Relaxed crystal structures

Bi2O2(CN2) (Cmce), relaxed in r2SCAN+rVV10:
{"group": "Cmce", "cell": {"a": 11.939, "b": 5.678, "c": 5.655}, "sites": [["Bi", "8d", 0.3523, 0, 0], ["O", "8e", 0.25, 0.2619, 0.25], ["C", "4a", 0, 0, 0], ["N", "8f", 0, 0.1509, 0.1554]]}

ReSi2CN3 (R3m), relaxed in r2SCAN+rVV10:
{"group": "R3m", "cell": {"a": 2.873, "c": 30.414}, "sites": [["Re", "3a", 0, 0, 0], ["N", "3a", 0, 0, 0.3742], ["Si", "3a", 0, 0, 0.4319], ["N", "3a", 0, 0, 0.1147], ["C", "3a", 0, 0, 0.2914], ["Si", "3a", 0, 0, 0.2305], ["N", "3a", 0, 0, 0.8795]]}

Ti2(CN2)N2 (P-3m1), relaxed in r2SCAN+rVV10:
{"group": "P-3m1", "cell": {"a": 3.288, "c": 7.781}, "sites": [["Ti", "2d", "1/3", "2/3", 0.1615], ["N", "2d", "1/3", "2/3", 0.8969], ["C", "1b", 0, 0, 0.5], ["N", "2c", 0, 0, 0.3428]]}

ZrTi(CN2)N2 (P3m1), relaxed in r2SCAN+rVV10:
{"group": "P3m1", "cell": {"a": 3.429, "c": 7.91}, "sites": [["Ti", "1b", "1/3", "2/3", 0.162], ["Zr", "1c", "2/3", "1/3", 0.8368], ["N", "1b", "1/3", "2/3", 0.9105], ["N", "1c", "2/3", "1/3", 0.1185], ["C", "1a", 0, 0, 0.4999], ["N", "1a", 0, 0, 0.3469], ["N", "1a", 0, 0, 0.6568]]}

Pb2(CN2)S (R-3m), relaxed in r2SCAN+rVV10:
{"group": "R-3m", "cell": {"a": 4.068, "c": 25.391}, "sites": [["Pb", "6c", 0, 0, 0.2373], ["C", "3a", 0, 0, 0], ["N", "6c", 0, 0, 0.0485], ["S", "3b", 0, 0, 0.5]]}

Pb2(CN2)S (C2/m), relaxed in r2SCAN+rVV10:
{"group": "C2/m", "cell": {"a": 14.262, "b": 3.982, "c": 9.665, "beta": 118.67}, "sites": [["Pb", "4i", 0.3992, 0, 0.7953], ["Pb", "4i", 0.6525, 0, 0.7908], ["S", "4i", 0.8611, 0, 0.9945], ["N", "4i", 0.2107, 0, 0.6696], ["C", "4i", 0.1643, 0, 0.5226], ["N", "4i", 0.1163, 0, 0.3796]]}

Pb3(CN2)S2 (C2/m), relaxed in r2SCAN+rVV10:
{"group": "C2/m", "cell": {"a": 14.362, "b": 4.029, "c": 13.897, "beta": 120.84}, "sites": [["Pb", "4i", 0.4087, 0, 0.7088], ["Pb", "4i", 0.6637, 0, 0.7064], ["Pb", "4i", 0.373, 0, -0.0012], ["S", "4i", 0.8768, 0, 0.8475], ["S", "4i", 0.1572, 0, 0.8603], ["N", "4i", 0.2172, 0, 0.6215], ["C", "4i", 0.1664, 0, 0.5169], ["N", "4i", 0.1146, 0, 0.4153]]}

Pb3(CN2)S2 (C2/m), relaxed in r2SCAN+rVV10:
{"group": "C2/m", "cell": {"a": 11.438, "b": 3.957, "c": 15.765, "beta": 96.75}, "sites": [["Pb", "4i", 0.0759, 0, 0.1043], ["Pb", "4i", 0.1535, 0, 0.4021], ["Pb", "4i", 0.1658, 0, 0.7699], ["C", "4i", 0.327, 0, 0.062], ["N", "4i", 0.2838, 0, 0.1321], ["N", "4i", 0.368, 0, 0.9954], ["S", "4i", 0.175, 0, 0.5844], ["S", "4i", 0.4, 0, 0.7628]]}

Pb2(CN2)S (C2/m), relaxed in r2SCAN+rVV10:
{"group": "C2/m", "cell": {"a": 12.045, "b": 3.992, "c": 9.692, "beta": 100.45}, "sites": [["Pb", "4i", 0.4057, 0, 0.3378], ["Pb", "4i", 0.6456, 0, 0.1165], ["S", "4i", 0.8693, 0, 0.1115], ["N", "4i", 0.208, 0, 0.2875], ["C", "4i", 0.1683, 0, 0.3983], ["N", "4i", 0.1284, 0, 0.5039]]}

Pb2(CN2)S (P21/m), relaxed in r2SCAN:
{"group": "P2_1/m", "cell": {"a": 6.248, "b": 4.084, "c": 9.555, "beta": 92.77}, "sites": [["Pb", "2e", 0.3065, 0.25, 0.3238], ["Pb", "2e", 0.8032, 0.75, 0.1263], ["S", "2e", 0.2323, 0.75, 0.0856], ["N", "2e", 0.9301, 0.25, 0.3057], ["C", "2e", 0.8347, 0.25, 0.4161], ["N", "2e", 0.7298, 0.25, 0.5207]]}

Pb3(CN2)S2 (Cmc21), relaxed in r2SCAN+rVV10:
{"group": "Cmc2_1", "cell": {"a": 4.019, "b": 12.606, "c": 13.463}, "sites": [["Pb", "4a", 0, 0.3689, 0.9781], ["Pb", "4a", 0, 0.6787, 0.7868], ["Pb", "4a", 0, 0.574, 0.164], ["S", "4a", 0, 0.8893, 0.8241], ["S", "4a", 0, 0.7818, 0.1313], ["N", "4a", 0, 0.1926, 0.9141], ["C", "4a", 0, 0.1238, -0.0202], ["N", "4a", 0, 0.0558, 0.0441]]}
